Relaxed structures: P6/mmm YSi2(10-10) on P21/c ZrO2(111)

6 cells of YSi2(10-10) on 2 of ZrO2(111), with [0001] along [10-1]; the film is strained by +2.4% and −0.1% in the plane and −1.4% along its normal. The learned potential PET-MAD placed the film on the substrate, for up to three pairs of terminations. DFT then relaxed up to 6 Å on each side of the interface, with the rest of the substrate held and the rest of the film rigid, and the same atoms of each slab alone.

The interface (112 O, 48 Si, 24 Y and 56 Zr atoms), relaxed in r2SCAN+rVV10:
240
Lattice="4.2106 6.7692 0 -10.4429 6.7692 0 0 0 48" pbc="T T F"
O -1.206 1.42 7.444
O -4.322 8.189 7.444
O -7.26 8.879 7.702
O 0.067 8.879 7.702
O -9.359 6.332 7.754
O -2.032 6.332 7.754
O -5.835 5.473 7.952
O 1.492 5.473 7.952
Zr -4.005 6.472 8.388
Zr 3.321 6.472 8.388
Zr -7.607 6.897 8.45
Zr -0.28 6.897 8.45
Zr -2.244 2.649 8.634
Zr -5.36 9.418 8.634
Zr 1.758 3.42 8.713
Zr -1.358 10.19 8.713
O -3.645 4.296 9.047
O -6.761 11.065 9.047
O -0.312 3.42 9.093
O -3.428 10.189 9.093
O -5.659 7.636 9.564
O 1.668 7.636 9.564
O -8.627 8.316 9.705
O -1.301 8.316 9.705
O -7.869 5.911 10.233
O -0.542 5.911 10.233
O -3.482 6.562 10.434
O 3.845 6.562 10.434
O -5.646 4.109 10.66
O 1.681 4.109 10.66
O -2.215 3.119 10.851
O -5.331 9.889 10.851
Zr -0.352 4.11 11.171
Zr -3.468 10.879 11.171
Zr -3.73 4.585 11.289
Zr -6.846 11.354 11.289
Zr -8.918 7.319 11.459
Zr -1.591 7.319 11.459
Zr -5.016 7.774 11.569
Zr 2.31 7.774 11.569
O -0.002 1.996 11.899
O -3.118 8.765 11.899
O -7.016 7.738 12.091
O 0.31 7.738 12.091
O -1.9 5.327 12.298
O -5.017 12.096 12.298
O -4.76 6.011 12.558
O 2.567 6.011 12.558
O -4.214 3.557 13.02
O -7.33 10.326 13.02
O 0.249 4.26 13.277
O -2.867 11.029 13.277
O -1.967 1.884 13.513
O -5.083 8.653 13.513
O -8.98 7.597 13.689
O -1.653 7.597 13.689
Zr -0.054 2.285 14.134
Zr -7.072 8.574 14.057
Zr 0.254 8.574 14.057
Zr -3.17 9.054 14.134
Zr -5.205 4.997 14.293
Zr 2.122 4.997 14.293
Zr -1.303 5.477 14.37
Zr -4.419 12.246 14.37
O -6.722 6.454 14.739
O 0.605 6.454 14.739
O -3.292 5.398 14.915
O -6.408 12.167 14.915
O 1.819 3.022 15.15
O -1.297 9.791 15.15
O -1.045 3.725 15.407
O -4.161 10.495 15.407
O -0.495 1.243 15.86
O -3.611 8.012 15.86
O -6.475 8.716 16.117
O 0.852 8.716 16.117
O -8.691 6.34 16.353
O -1.365 6.34 16.353
O -5.261 5.284 16.529
O 2.066 5.284 16.529
Zr -3.353 6.261 16.897
Zr -6.47 13.03 16.897
Zr -6.777 6.74 16.974
Zr 0.549 6.74 16.974
Zr -1.486 2.684 17.133
Zr -4.602 9.453 17.133
Zr -8.026 9.933 17.21
Zr -0.7 9.933 17.21
O -3.003 4.141 17.579
O -6.119 10.91 17.579
O 0.427 3.085 17.755
O -2.689 9.854 17.755
O -4.905 7.478 17.99
O 2.422 7.478 17.99
O -7.768 8.181 18.247
O -0.442 8.181 18.247
O -7.219 5.699 18.7
O 0.108 5.699 18.7
O -2.756 6.403 18.957
O -5.872 13.172 18.957
O -4.972 4.026 19.193
O 2.355 4.026 19.193
O -1.542 2.97 19.369
O -4.658 9.739 19.369
Zr 0.366 3.948 19.737
Zr -2.751 10.717 19.737
Zr -3.058 4.427 19.814
Zr -6.175 11.196 19.814
Zr -8.21 7.14 19.973
Zr -0.883 7.14 19.973
Zr -1.191 0.85 20.05
Zr -4.307 7.619 20.05
O 0.716 1.828 20.419
O -2.4 8.597 20.419
O -6.296 7.54 20.595
O 1.03 7.54 20.595
O -1.186 5.164 20.83
O -4.302 11.933 20.83
O -4.05 5.868 21.087
O 3.277 5.868 21.087
O -3.491 3.382 21.538
O -6.587 10.18 21.568
O 0.951 4.076 21.808
O -2.131 10.874 21.775
O -4.385 8.462 22.013
O -1.247 1.679 22.069
O -0.925 7.431 22.186
O -8.261 7.451 22.23
Zr -6.369 8.405 22.566
Zr 0.962 8.392 22.57
Zr -2.453 8.885 22.605
Zr 0.641 2.116 22.712
Zr -4.51 4.83 22.79
Zr 2.852 4.859 22.822
Zr -7.953 5.336 22.923
Zr -0.597 5.3 22.902
O -6.041 6.271 23.274
O 1.314 6.286 23.252
O -2.6 5.301 23.386
O -5.725 12.18 23.454
O -0.552 9.613 23.669
O -7.915 9.666 23.677
O -3.526 10.3 23.802
O -0.343 3.552 23.946
O -2.906 7.835 24.265
O 0.326 1.131 24.541
O -5.904 8.441 24.665
O 1.52 8.494 24.678
O -0.653 6.221 24.869
O -4.596 5.081 25.026
O -7.932 6.046 25.045
O 2.716 5.127 25.067
Zr -2.667 6.11 25.374
Zr -6.019 6.553 25.517
Zr 1.294 6.587 25.484
Zr -4.004 9.258 25.507
Zr -5.777 12.817 25.587
Zr -0.708 2.544 25.746
Zr -4.108 3.002 25.679
Zr -7.394 9.824 25.73
O -2.333 4.044 25.773
O -5.509 10.685 25.751
O -1.999 9.664 26.067
O -4.166 7.369 26.361
O 1.09 3.247 26.452
O 3.009 7.295 26.558
O -7.15 8.028 26.924
O 0.118 8.018 26.912
Si -0.388 6.548 27.719
Si -8.589 7.357 27.712
Si -2.446 10.001 27.687
Si -1.919 3.384 28.146
Si -5.474 5.225 28.087
Si -6.646 11.144 28.148
Y 0.93 3.807 28.711
Y 3.016 7.181 28.871
Y -6.046 8.253 29.083
Y -2.707 5.948 29.286
Y -0.249 9.33 29.282
Y -4.067 11.684 29.296
Si -3.202 8.819 29.658
Si -8.83 7.768 29.971
Si 0.146 6.57 30.124
Si -1.766 3.146 30.398
Si -5.442 5.446 30.378
Si -6.749 11.021 30.409
Si -0.03 1.986 31.333
Si 1.88 5.491 31.294
Si -1.679 7.754 31.312
Si -4.88 9.798 31.326
Si -3.61 4.279 31.395
Si -7.214 6.663 31.363
Y 1.202 8.238 32.529
Y -7.849 9.414 32.545
Y -5.748 12.751 32.548
Y -0.865 4.91 32.557
Y -4.39 7.126 32.585
Y -2.255 10.512 32.559
Si -0.21 2.069 33.668
Si -3.691 4.325 33.668
Si 1.895 5.453 33.668
Si -7.172 6.582 33.668
Si -1.586 7.71 33.668
Si -5.067 9.966 33.668
Si -1.952 3.196 34.799
Si -5.433 5.452 34.799
Si 0.153 6.58 34.799
Si -8.914 7.708 34.799
Si -3.328 8.836 34.799
Si -6.809 11.093 34.799
Y 0.84 3.761 35.917
Y -2.641 6.018 35.917
Y 2.945 7.146 35.917
Y -6.122 8.274 35.917
Y -0.536 9.402 35.917
Y -4.017 11.659 35.917
Si -1.952 3.195 37.115
Si -5.433 5.451 37.115
Si 0.153 6.579 37.115
Si -8.914 7.707 37.115
Si -3.328 8.835 37.115
Si -6.809 11.092 37.115
Si -0.205 2.073 38.279
Si -3.686 4.329 38.279
Si 1.9 5.457 38.279
Si -7.167 6.585 38.279
Si -1.581 7.714 38.279
Si -5.062 9.97 38.279
Y -0.903 4.893 39.487
Y -4.384 7.149 39.487
Y 1.203 8.277 39.487
Y -7.865 9.406 39.487
Y -2.278 10.534 39.487
Y -5.759 12.79 39.487
Si -0.221 2.075 40.555
Si -3.702 4.331 40.555
Si 1.884 5.459 40.555
Si -7.183 6.587 40.555
Si -1.597 7.716 40.555
Si -5.078 9.972 40.555

The strained slab of P6/mmm YSi2(10-10) alone (48 Si and 24 Y atoms), relaxed in r2SCAN+rVV10:
72
Lattice="4.2106 6.7692 0 -10.4429 6.7692 0 0 0 25.92" pbc="T T F"
Si -1.988 3.276 6.697
Si -5.469 5.532 6.697
Si 0.118 6.66 6.696
Si -8.95 7.788 6.697
Si -3.363 8.916 6.697
Si -6.844 11.173 6.696
Y 0.806 3.84 7.782
Y -2.675 6.096 7.782
Y 2.911 7.224 7.782
Y -6.156 8.352 7.782
Y -0.57 9.481 7.782
Y -4.051 11.737 7.782
Si -1.987 3.276 8.957
Si -5.468 5.532 8.957
Si 0.118 6.66 8.957
Si -8.949 7.788 8.957
Si -3.363 8.916 8.957
Si -6.844 11.173 8.957
Si -0.247 2.147 10.08
Si -3.728 4.403 10.08
Si 1.858 5.531 10.08
Si -7.209 6.659 10.08
Si -1.623 7.788 10.08
Si -5.104 10.044 10.08
Y -0.935 4.968 11.284
Y -4.416 7.224 11.284
Y 1.17 8.353 11.284
Y -7.897 9.481 11.284
Y -2.311 10.609 11.284
Y -5.792 12.865 11.284
Si -0.246 2.148 12.397
Si -3.727 4.404 12.397
Si 1.859 5.532 12.397
Si -7.208 6.66 12.397
Si -1.622 7.788 12.397
Si -5.102 10.045 12.397
Si -1.988 3.274 13.528
Si -5.469 5.531 13.528
Si 0.117 6.659 13.528
Si -8.95 7.787 13.528
Si -3.364 8.915 13.528
Si -6.845 11.172 13.528
Y 0.804 3.84 14.646
Y -2.677 6.097 14.646
Y 2.909 7.225 14.646
Y -6.158 8.353 14.646
Y -0.572 9.481 14.646
Y -4.053 11.738 14.646
Si -1.988 3.273 15.844
Si -5.469 5.53 15.844
Si 0.117 6.658 15.844
Si -8.95 7.786 15.844
Si -3.364 8.914 15.844
Si -6.845 11.171 15.844
Si -0.241 2.152 17.008
Si -3.722 4.408 17.008
Si 1.864 5.536 17.008
Si -7.203 6.664 17.008
Si -1.616 7.792 17.008
Si -5.098 10.049 17.008
Y -0.939 4.972 18.216
Y -4.42 7.228 18.216
Y 1.167 8.356 18.216
Y -7.9 9.484 18.216
Y -2.314 10.613 18.216
Y -5.795 12.869 18.216
Si -0.257 2.154 19.284
Si -3.738 4.41 19.284
Si 1.848 5.538 19.284
Si -7.219 6.666 19.284
Si -1.633 7.795 19.284
Si -5.114 10.051 19.284
